Relaxed structures from a DFT study of interstitial H in amorphous In-Zn oxide (In:Zn = 1:5)

They can include metastable forms and reference structures, such as a clean host or a free molecule. Learned potentials proposed many of the starting structures, and made any amorphous part.

A periodic cell (HIn12O78Zn60, charge -1), relaxed in r2SCAN:
151
Lattice="12.2446 0 0 0 12.2446 0 0 0 12.2446" pbc="T T T"
Zn 3.732 5.947 0.077
O 9.107 11.145 0.051
Zn 7.36 10.158 0.445
O 5.805 11.15 0.438
In 9.594 6.185 0.585
Zn 7.695 3.196 0.678
O 3.926 7.891 0.805
In 5.894 0.976 0.929
Zn 11.866 1.57 0.871
O 5.691 3.139 1.009
O 0.696 6.857 1.024
O 0.783 0.033 1.194
O 1.012 2.955 1.208
O 10.081 8.12 1.201
Zn 3.958 11.044 1.32
Zn 0.385 4.884 1.54
O 3.896 0.793 1.676
In 5.745 6.832 1.65
Zn 2.22 7.908 1.707
O 1.242 9.615 1.651
Zn 2.137 1.494 1.844
O 7.843 6.395 1.931
Zn 11.833 8.463 1.925
O 10.376 1.212 2.026
O 4.124 5.378 2.007
O 10.649 5.078 2.107
In 9.536 11.47 2.096
O 7.925 10.015 2.338
O 8.257 3.169 2.536
Zn 10.196 3.189 2.467
Zn 8.573 8.188 2.468
Zn 4.98 3.696 2.764
O 11.032 10.251 2.838
O 6.29 0.632 3.048
O 4.493 10.626 3.126
In 0.727 11.154 3.111
Zn 6.483 10.9 3.248
Zn 8.011 4.993 3.282
O 1.078 4.991 3.4
Zn 2.851 5.703 3.517
O 5.754 7.748 3.522
O 2.178 0.437 3.635
O 2.656 7.659 3.578
Zn 7.735 1.7 3.791
Zn 11.425 5.936 3.763
O 11.827 7.798 3.834
Zn 4.143 8.873 3.839
In 4.269 0.514 3.901
O 8.921 0.085 3.976
O 6.197 4.634 4.02
Zn 10.603 1.043 4.075
O 4.097 2.622 4.154
O 11.058 2.89 4.207
O 8.96 7.924 4.376
Zn 10.491 9.127 4.378
O 11.965 12.226 4.718
Zn 0.474 3.79 4.783
Zn 5.505 6.236 4.838
Zn 1.22 8.203 4.768
Zn 7.14 8.475 4.856
O 1.292 10.129 5.027
O 6.966 10.351 5.048
O 8.776 4.958 5.093
Zn 1.377 0.873 5.278
O 3.72 5.519 5.376
O 7.966 2.4 5.575
O 11.481 5.207 5.553
Zn 8.657 11.247 5.557
Zn 9.894 3.491 5.667
Zn 7.04 4.113 5.729
O 4.096 8.866 5.81
Zn 8.917 6.657 5.922
O 1.567 2.712 5.98
In 3.613 3.438 6.011
O 10.189 10.093 6.017
O 4.3 11.803 5.996
O 6.865 6.992 6.071
Zn 2.843 10.407 6.125
Zn 12.029 10.883 6.243
Zn 5.534 10.219 6.312
Zn 3.373 7.144 6.482
O 1.42 7.588 6.633
Zn 7.05 1.452 6.988
O 0.92 0.072 7.09
O 5.194 2.24 7.057
O 10.613 2.449 7.201
In 12.083 6.306 7.178
O 8.19 12.077 7.222
Zn 0.238 1.849 7.324
O 6.672 4.704 7.547
O 10.071 7.105 7.506
Zn 10.052 9.075 7.665
Zn 4.69 0.422 7.791
H 0.338 4.607 7.773
O 6.304 9.313 7.823
Zn 6.291 6.759 7.895
Zn 9.453 1.097 8.078
O 3.332 4.138 8.123
O 11.942 9.818 8.077
O 2.839 10.053 8.152
O 4.204 7.029 8.293
Zn 5.246 3.683 8.447
Zn 11.341 3.854 8.46
Zn 7.523 10.677 8.544
Zn 8.098 3.975 8.598
Zn 4.543 9.025 8.57
O 7.858 2.106 8.738
In 1.332 8.702 8.69
Zn 1.884 11.746 8.653
O 3.212 0.89 8.893
Zn 2.472 2.681 9.084
O 0.87 6.683 9.065
O 6.071 11.954 9.13
O 0.493 2.597 9.15
Zn 2.874 5.812 9.151
O 9.78 4.567 9.28
Zn 9.385 6.572 9.348
O 9.155 9.735 9.281
O 7.404 6.592 9.54
Zn 10.979 10.789 9.485
O 10.31 0.31 9.603
Zn 6.63 1.503 10.143
Zn 11.969 1.196 10.244
O 5.907 3.615 10.242
O 5.075 9.22 10.436
O 1.124 12.131 10.43
Zn 6.414 7.859 10.746
O 1.676 8.654 10.82
Zn 5.255 11.215 10.761
Zn 3.03 0.626 10.95
Zn 6.923 5.136 10.879
O 10.417 7.066 10.936
O 2.43 5.535 11.041
O 2.788 2.647 11.072
Zn 10.318 3.858 11.096
O 4.981 1.058 11.216
In 0.459 6.771 11.167
O 11.51 9.975 11.154
Zn 9.338 0.632 11.389
In 9.695 9.093 11.436
Zn 3.487 8.927 11.469
O 10.772 2.042 11.562
Zn 4.598 3.048 11.597
Zn 1.377 3.768 11.59
O 11.973 4.769 11.633
O 3.174 10.934 11.818
O 7.664 1.49 11.923
O 8.599 4.585 11.87
O 5.682 6.255 11.859
O 7.765 8.465 11.944
In 1.024 10.643 11.997

A periodic cell (HIn12O78Zn60, charge -1), relaxed in HSE06:
151
Lattice="12.2446 0 0 0 12.2446 0 0 0 12.2446" pbc="T T T"
Zn 3.729 5.98 0.079
O 9.131 11.157 0.069
Zn 7.386 10.189 0.448
O 5.812 11.157 0.43
In 9.587 6.189 0.596
Zn 7.689 3.189 0.677
O 3.917 7.898 0.81
In 5.887 0.974 0.924
Zn 11.871 1.569 0.873
O 5.687 3.127 1.007
O 0.697 6.864 1.013
O 0.782 0.029 1.201
O 1.018 2.955 1.208
O 10.073 8.114 1.2
Zn 3.972 11.057 1.317
Zn 0.374 4.891 1.538
O 1.23 9.624 1.649
O 3.9 0.798 1.678
In 5.732 6.819 1.665
Zn 2.209 7.923 1.71
Zn 2.132 1.48 1.851
O 7.829 6.403 1.926
Zn 11.825 8.464 1.924
O 10.376 1.213 2.021
O 4.123 5.379 2.012
O 10.643 5.084 2.103
In 9.547 11.47 2.103
O 7.932 10.027 2.338
O 8.257 3.173 2.532
Zn 10.19 3.194 2.479
Zn 8.565 8.194 2.462
Zn 4.981 3.693 2.767
O 11.034 10.258 2.84
O 6.285 0.634 3.041
O 4.499 10.628 3.126
In 0.729 11.149 3.111
Zn 8.006 4.995 3.279
Zn 6.489 10.905 3.251
O 1.075 4.99 3.395
Zn 2.845 5.708 3.522
O 5.752 7.743 3.516
O 2.192 0.417 3.632
O 2.653 7.662 3.577
Zn 7.74 1.695 3.78
Zn 11.438 5.938 3.766
O 11.827 7.801 3.831
Zn 4.145 8.872 3.836
In 4.273 0.511 3.891
O 8.93 0.087 3.97
O 6.197 4.639 4.02
Zn 10.621 1.037 4.058
O 4.105 2.61 4.166
O 11.056 2.888 4.207
O 8.956 7.929 4.371
Zn 10.49 9.126 4.376
O 11.982 12.227 4.701
Zn 0.467 3.794 4.783
Zn 5.504 6.236 4.837
Zn 1.218 8.207 4.769
Zn 7.138 8.466 4.86
O 1.293 10.13 5.025
O 6.971 10.342 5.044
O 8.785 4.963 5.088
Zn 1.395 0.859 5.274
O 3.722 5.509 5.38
O 7.964 2.402 5.565
O 11.491 5.213 5.558
Zn 8.66 11.243 5.553
Zn 9.887 3.48 5.657
Zn 7.054 4.118 5.72
O 4.094 8.859 5.806
Zn 8.919 6.66 5.917
O 1.576 2.708 5.963
In 3.613 3.431 6.009
O 10.201 10.093 6.016
O 4.293 11.804 5.991
O 6.864 6.985 6.077
Zn 2.845 10.392 6.132
Zn 12.035 10.887 6.236
Zn 5.529 10.227 6.294
Zn 3.36 7.141 6.484
O 1.406 7.579 6.634
Zn 7.057 1.464 6.985
O 0.915 0.077 7.083
O 5.187 2.235 7.056
O 10.609 2.447 7.198
In 12.081 6.304 7.182
O 8.192 12.081 7.212
Zn 0.24 1.859 7.304
O 6.68 4.692 7.543
O 10.082 7.105 7.509
Zn 10.076 9.076 7.669
Zn 4.676 0.424 7.792
H 0.333 4.622 7.783
O 6.288 9.34 7.814
Zn 6.285 6.728 7.897
Zn 9.45 1.092 8.085
O 3.333 4.124 8.118
O 11.951 9.825 8.096
O 2.822 10.035 8.155
O 4.202 7.018 8.289
Zn 5.25 3.679 8.439
Zn 11.324 3.843 8.457
Zn 7.523 10.681 8.531
Zn 8.094 3.964 8.613
Zn 4.542 9.012 8.566
O 7.856 2.099 8.735
In 1.321 8.698 8.698
Zn 1.866 11.738 8.65
O 3.197 0.874 8.894
O 0.49 2.595 9.129
Zn 2.468 2.67 9.084
Zn 2.868 5.801 9.147
O 0.868 6.688 9.069
O 6.073 11.961 9.131
O 9.775 4.564 9.29
O 9.164 9.733 9.28
Zn 9.385 6.566 9.356
O 7.398 6.589 9.545
Zn 10.972 10.784 9.509
O 10.309 0.311 9.608
Zn 6.637 1.488 10.146
Zn 11.965 1.202 10.227
O 5.917 3.624 10.236
O 5.063 9.216 10.432
O 1.11 12.123 10.432
Zn 6.42 7.87 10.757
O 1.666 8.646 10.815
Zn 5.259 11.207 10.757
Zn 3.022 0.623 10.944
Zn 6.914 5.151 10.899
O 10.413 7.062 10.95
O 2.438 5.533 11.044
O 2.792 2.644 11.064
Zn 10.325 3.872 11.112
O 4.979 1.048 11.217
In 0.465 6.764 11.167
O 11.506 9.976 11.18
Zn 9.351 0.642 11.406
In 9.704 9.086 11.441
Zn 3.476 8.938 11.47
O 10.787 2.049 11.56
Zn 4.612 3.027 11.578
Zn 1.396 3.771 11.606
O 11.986 4.776 11.637
O 3.158 10.934 11.825
O 7.66 1.483 11.927
O 8.6 4.593 11.886
O 5.682 6.274 11.879
O 7.776 8.501 11.927
In 1.017 10.65 12.002

A periodic cell (HIn12O78Zn60, charge -1), relaxed in r2SCAN:
151
Lattice="12.2446 0 0 0 12.2446 0 0 0 12.2446" pbc="T T T"
Zn 3.784 5.945 0.104
O 9.148 11.174 0.075
Zn 7.408 10.168 0.433
O 5.826 11.131 0.422
In 9.534 6.233 0.524
Zn 7.689 3.217 0.662
O 3.942 7.914 0.794
In 5.929 0.961 0.92
Zn 11.92 1.596 0.891
O 5.692 3.131 1.035
O 0.734 6.865 1.037
O 0.82 0.049 1.205
O 10.085 8.135 1.205
O 1.067 2.994 1.305
Zn 3.978 11.032 1.299
Zn 0.388 4.924 1.523
In 5.762 6.896 1.641
O 1.22 9.621 1.644
O 3.928 0.781 1.665
Zn 2.241 7.946 1.694
Zn 2.182 1.488 1.842
O 10.669 5.013 1.878
O 7.837 6.449 1.919
Zn 11.834 8.446 1.95
O 10.441 1.223 2.068
O 4.133 5.404 2.066
In 9.561 11.491 2.128
O 7.945 10.047 2.329
Zn 10.203 3.196 2.427
O 8.264 3.167 2.516
Zn 8.595 8.217 2.504
Zn 5.041 3.739 2.787
O 11.047 10.252 2.876
O 6.313 0.615 3.039
O 4.491 10.623 3.113
In 0.74 11.159 3.115
Zn 6.476 10.869 3.231
Zn 8.092 5.015 3.253
O 0.922 5.084 3.522
Zn 2.783 5.727 3.52
O 5.741 7.79 3.522
O 2.22 0.432 3.634
O 2.617 7.674 3.579
Zn 11.179 5.905 3.657
Zn 7.739 1.713 3.757
Zn 4.109 8.885 3.842
In 4.305 0.524 3.888
O 11.759 7.719 3.861
O 8.953 0.141 4.009
Zn 10.653 1.072 4.112
O 6.323 4.68 4.052
O 4.169 2.649 4.169
O 11.06 2.953 4.232
O 8.898 8.054 4.415
Zn 10.499 9.134 4.421
O 9.572 5.266 4.488
Zn 0.596 3.556 4.554
O 12.02 0.009 4.734
Zn 5.479 6.27 4.784
Zn 1.156 8.156 4.778
Zn 7.091 8.51 4.952
O 1.274 10.092 5.023
O 6.945 10.399 5.052
Zn 1.508 0.753 5.336
O 3.718 5.513 5.341
O 7.901 2.547 5.509
Zn 9.726 3.463 5.602
Zn 8.66 11.25 5.557
Zn 6.765 4.08 5.831
Zn 8.902 6.595 5.802
O 4.101 8.854 5.81
O 1.593 2.671 5.915
In 3.61 3.444 6.027
O 6.884 6.919 6.037
O 10.203 10.134 6.043
O 4.249 11.81 5.986
Zn 2.822 10.363 6.137
Zn 5.507 10.274 6.311
Zn 12.035 10.888 6.253
Zn 3.368 7.13 6.479
O 1.402 7.52 6.627
O 8.959 4.774 6.918
Zn 7.073 1.496 6.973
O 5.195 2.219 7.038
O 0.973 0.045 7.106
O 10.62 2.354 7.112
In 12.227 6.041 7.212
O 8.181 12.131 7.198
Zn 0.219 1.804 7.25
H 9.708 5.247 7.305
O 10.158 7.113 7.486
O 6.384 4.695 7.584
Zn 10.104 9.034 7.661
Zn 4.702 0.41 7.789
O 6.313 9.345 7.781
Zn 6.269 6.684 7.872
Zn 9.44 1.129 8.1
O 3.268 4.101 8.116
O 11.977 9.838 8.086
O 2.832 10.009 8.154
Zn 11.267 3.845 8.309
O 4.208 7.023 8.28
Zn 5.145 3.585 8.539
Zn 8.077 4.059 8.538
Zn 4.566 9.007 8.548
Zn 7.548 10.691 8.517
O 7.838 2.173 8.718
In 1.315 8.634 8.654
Zn 1.903 11.697 8.687
O 3.22 0.874 8.89
O 0.464 2.683 9.026
Zn 2.427 2.641 9.089
O 0.96 6.582 9.069
O 6.093 11.963 9.118
Zn 2.919 5.79 9.171
Zn 9.46 6.558 9.32
O 9.184 9.781 9.256
O 9.844 4.548 9.388
O 7.441 6.559 9.505
Zn 10.991 10.834 9.457
O 10.325 0.359 9.613
Zn 6.65 1.529 10.14
Zn 11.989 1.282 10.196
O 5.862 3.595 10.299
O 5.096 9.207 10.417
O 1.121 12.182 10.428
Zn 6.455 7.847 10.706
Zn 5.305 11.199 10.742
Zn 6.923 5.12 10.846
O 1.672 8.625 10.791
Zn 3.058 0.595 10.943
O 10.459 7.094 10.927
O 2.775 2.601 11.08
Zn 10.374 3.881 11.136
O 2.507 5.508 11.071
O 11.527 10.025 11.132
O 5.002 1.041 11.216
In 0.498 6.75 11.167
Zn 9.383 0.657 11.409
Zn 3.488 8.913 11.424
In 9.733 9.121 11.415
O 10.835 2.056 11.593
Zn 4.574 3.018 11.646
Zn 1.442 3.776 11.632
O 12.065 4.761 11.619
O 3.168 10.915 11.807
O 7.687 1.497 11.92
O 8.577 4.594 11.86
O 5.715 6.269 11.862
O 7.803 8.483 11.895
In 1.024 10.669 11.992

A periodic cell (HIn12O78Zn60, charge -1), relaxed in HSE06:
151
Lattice="12.2446 0 0 0 12.2446 0 0 0 12.2446" pbc="T T T"
Zn 3.777 5.98 0.101
O 9.174 11.186 0.093
Zn 7.433 10.204 0.435
O 5.834 11.142 0.417
In 9.533 6.231 0.529
Zn 7.684 3.211 0.657
O 3.934 7.92 0.8
In 5.919 0.964 0.915
Zn 11.92 1.597 0.897
O 5.686 3.121 1.031
O 0.736 6.868 1.028
O 0.813 0.044 1.215
O 10.081 8.126 1.201
O 1.071 2.994 1.307
Zn 3.992 11.046 1.298
Zn 0.378 4.93 1.526
O 1.208 9.629 1.646
O 3.93 0.788 1.668
In 5.747 6.878 1.652
Zn 2.231 7.957 1.697
Zn 2.173 1.472 1.851
O 10.661 5.018 1.876
O 7.823 6.457 1.903
Zn 11.827 8.446 1.95
O 10.439 1.229 2.069
O 4.13 5.405 2.068
In 9.573 11.493 2.134
O 7.953 10.062 2.329
O 8.261 3.17 2.511
Zn 10.194 3.203 2.45
Zn 8.584 8.224 2.485
Zn 5.034 3.734 2.786
O 11.047 10.258 2.876
O 6.305 0.624 3.033
O 4.5 10.626 3.115
In 0.739 11.152 3.118
Zn 8.085 5.021 3.239
Zn 6.484 10.883 3.235
O 0.917 5.084 3.525
Zn 2.78 5.73 3.53
O 5.739 7.782 3.513
O 2.23 0.41 3.632
O 2.617 7.676 3.577
Zn 7.744 1.711 3.749
Zn 11.169 5.911 3.654
Zn 4.115 8.884 3.838
In 4.305 0.522 3.878
O 11.759 7.721 3.861
O 8.959 0.14 4.003
O 6.32 4.682 4.046
Zn 10.664 1.067 4.103
O 4.169 2.638 4.178
O 11.056 2.952 4.242
O 8.897 8.05 4.397
Zn 10.495 9.131 4.415
O 9.561 5.265 4.48
Zn 0.586 3.565 4.566
O 12.032 0.008 4.718
Zn 5.481 6.268 4.782
Zn 1.156 8.156 4.777
Zn 7.094 8.5 4.937
O 1.276 10.092 5.022
O 6.952 10.387 5.048
Zn 1.514 0.747 5.329
O 3.722 5.502 5.347
O 7.905 2.543 5.505
Zn 9.726 3.465 5.611
Zn 8.664 11.248 5.554
Zn 6.781 4.078 5.816
Zn 8.899 6.596 5.794
O 4.102 8.848 5.806
O 1.603 2.665 5.903
In 3.61 3.436 6.026
O 6.884 6.918 6.036
O 10.213 10.131 6.04
O 4.245 11.81 5.983
Zn 2.826 10.35 6.143
Zn 12.041 10.886 6.247
Zn 5.505 10.275 6.292
Zn 3.36 7.127 6.483
O 1.395 7.513 6.63
O 8.984 4.786 6.92
Zn 7.08 1.502 6.974
O 5.19 2.215 7.034
O 0.968 0.045 7.097
O 10.622 2.345 7.113
Zn 0.225 1.808 7.242
In 12.225 6.05 7.222
O 8.184 12.13 7.19
H 9.714 5.285 7.304
O 10.159 7.114 7.492
O 6.402 4.686 7.571
Zn 10.12 9.037 7.666
Zn 4.687 0.414 7.79
O 6.298 9.366 7.778
Zn 6.272 6.666 7.872
Zn 9.44 1.12 8.106
O 3.274 4.088 8.111
O 11.985 9.838 8.103
O 2.82 9.994 8.157
Zn 11.258 3.838 8.303
O 4.208 7.014 8.278
Zn 5.158 3.59 8.525
Zn 8.095 4.048 8.522
Zn 4.564 8.996 8.548
Zn 7.548 10.695 8.506
O 7.841 2.169 8.712
In 1.309 8.632 8.664
Zn 1.886 11.691 8.681
O 3.207 0.859 8.894
O 0.462 2.676 9.016
Zn 2.424 2.634 9.09
O 0.958 6.588 9.072
O 6.098 11.976 9.119
Zn 2.913 5.78 9.166
Zn 9.454 6.549 9.33
O 9.193 9.778 9.26
O 9.845 4.543 9.393
O 7.43 6.56 9.513
Zn 10.988 10.824 9.482
O 10.324 0.353 9.619
Zn 6.656 1.524 10.142
Zn 11.984 1.28 10.186
O 5.869 3.598 10.29
O 5.086 9.211 10.416
O 1.106 12.167 10.429
Zn 6.457 7.86 10.722
Zn 5.312 11.2 10.738
O 1.668 8.609 10.786
Zn 3.047 0.592 10.94
Zn 6.913 5.131 10.862
O 10.455 7.088 10.939
O 2.773 2.597 11.075
Zn 10.383 3.89 11.142
O 2.512 5.503 11.071
O 4.995 1.031 11.217
In 0.504 6.744 11.169
O 11.526 10.016 11.158
Zn 9.393 0.666 11.422
Zn 3.479 8.93 11.43
In 9.739 9.111 11.419
O 10.846 2.06 11.594
Zn 4.583 2.998 11.625
O 12.074 4.769 11.626
Zn 1.456 3.781 11.651
O 3.147 10.915 11.821
O 7.68 1.489 11.923
O 8.577 4.601 11.87
O 5.713 6.286 11.877
O 7.81 8.522 11.882
In 1.014 10.678 12.003

A periodic cell (In12O78Zn60), relaxed in r2SCAN:
150
Lattice="12.2446 0 0 0 12.2446 0 0 0 12.2446" pbc="T T T"
Zn 3.801 5.96 0.048
O 9.321 11.118 0.001
Zn 7.478 10.153 0.372
O 5.888 11.118 0.422
In 9.516 6.258 0.5
Zn 7.713 3.192 0.641
In 5.949 0.955 0.93
Zn 11.905 1.611 0.873
O 4.011 7.894 0.851
O 5.728 3.113 1.046
O 0.711 6.821 1.062
O 0.784 0.046 1.224
O 10.109 8.164 1.159
O 1.068 2.966 1.3
Zn 4.017 11.048 1.32
Zn 0.401 4.884 1.533
Zn 2.239 7.931 1.604
O 3.933 0.781 1.672
In 5.757 6.835 1.678
O 1.202 9.614 1.679
O 10.676 5.001 1.807
Zn 2.183 1.469 1.862
O 7.852 6.479 1.894
O 10.441 1.234 2.046
O 4.143 5.35 2.023
Zn 11.835 8.424 1.958
In 9.585 11.504 2.094
O 7.982 10.056 2.278
O 8.275 3.159 2.488
Zn 10.207 3.214 2.454
Zn 8.614 8.223 2.508
Zn 5.086 3.723 2.815
O 11.036 10.252 2.877
O 6.31 0.586 3.035
O 4.5 10.607 3.124
In 0.726 11.135 3.146
Zn 8.111 5.018 3.205
Zn 6.486 10.837 3.182
O 0.941 5.052 3.495
Zn 2.813 5.698 3.501
O 2.666 7.646 3.474
O 5.761 7.772 3.546
O 2.213 0.388 3.638
Zn 11.22 5.89 3.609
Zn 7.718 1.721 3.729
O 11.717 7.72 3.84
Zn 4.127 8.854 3.841
In 4.304 0.505 3.895
O 8.954 0.145 3.955
Zn 10.648 1.07 4.103
O 6.38 4.681 4.053
O 4.16 2.623 4.152
O 11.099 2.938 4.233
O 9.62 5.248 4.397
O 8.899 8.002 4.43
Zn 10.45 9.135 4.391
Zn 0.669 3.489 4.481
Zn 1.196 8.092 4.614
O 12.014 0.001 4.743
Zn 5.511 6.241 4.811
Zn 7.109 8.49 4.967
O 6.9 10.379 5.023
O 1.201 10.006 5.056
O 3.758 5.484 5.299
Zn 1.523 0.703 5.356
O 7.914 2.487 5.471
Zn 8.563 11.326 5.5
Zn 9.751 3.49 5.591
Zn 8.904 6.448 5.826
O 3.995 8.828 5.823
O 1.621 2.634 5.9
Zn 7.062 4.226 5.857
In 3.663 3.453 6.017
O 10.109 10.178 6.004
O 4.138 11.781 6.014
O 6.885 6.928 6.068
O 1.364 7.012 6.22
Zn 2.72 10.287 6.215
Zn 5.423 10.252 6.243
Zn 11.972 10.849 6.208
Zn 3.308 7.061 6.472
O 8.88 4.731 6.801
Zn 7.034 1.581 6.952
O 5.149 2.21 7.064
O 10.644 2.319 7.073
O 0.884 12.223 7.13
Zn 0.258 1.819 7.206
O 8.117 12.153 7.171
In 12.034 7.312 7.384
O 9.996 7.234 7.497
Zn 9.644 9.153 7.544
O 6.308 4.702 7.579
O 6.244 9.399 7.748
Zn 4.672 0.42 7.77
Zn 6.208 6.657 7.871
O 11.912 9.494 7.93
Zn 9.397 1.115 8.044
O 3.236 4.167 8.105
O 4.188 7.05 8.255
O 2.737 10.004 8.275
Zn 8.083 4.116 8.428
Zn 5.107 3.597 8.547
Zn 11.018 3.604 8.46
Zn 4.519 9.003 8.55
Zn 7.415 10.775 8.481
O 7.865 2.213 8.703
Zn 1.954 11.814 8.652
O 3.217 0.964 8.897
O 0.44 2.704 8.981
Zn 2.419 2.731 9.096
Zn 2.886 5.875 9.132
O 0.943 6.948 9.102
O 6.044 12.036 9.117
O 9.081 9.851 9.232
Zn 9.393 6.522 9.316
Zn 10.86 10.791 9.255
O 9.82 4.585 9.427
In 1.169 9.102 9.355
O 10.377 0.34 9.516
O 7.415 6.557 9.49
Zn 6.658 1.582 10.13
Zn 12.03 1.245 10.159
O 5.847 3.58 10.303
O 5.152 9.243 10.395
O 1.16 12.162 10.443
Zn 6.486 7.853 10.706
Zn 6.91 5.106 10.821
O 11.741 9.892 10.778
Zn 5.331 11.243 10.753
O 10.481 7.09 10.886
Zn 3.088 0.628 10.953
O 2.474 5.546 11.024
O 2.795 2.625 11.08
O 5.018 1.05 11.241
Zn 10.341 3.873 11.196
In 0.495 6.681 11.209
O 1.791 8.598 11.233
Zn 9.411 0.641 11.355
In 9.845 9.12 11.379
O 10.854 2.027 11.529
Zn 1.446 3.756 11.639
O 12.069 4.71 11.573
Zn 3.674 8.982 11.552
Zn 4.589 3.024 11.684
O 7.896 8.495 11.812
O 3.199 10.957 11.832
O 7.723 1.459 11.899
O 8.567 4.599 11.853
O 5.73 6.277 11.851
In 1.05 10.707 12.075
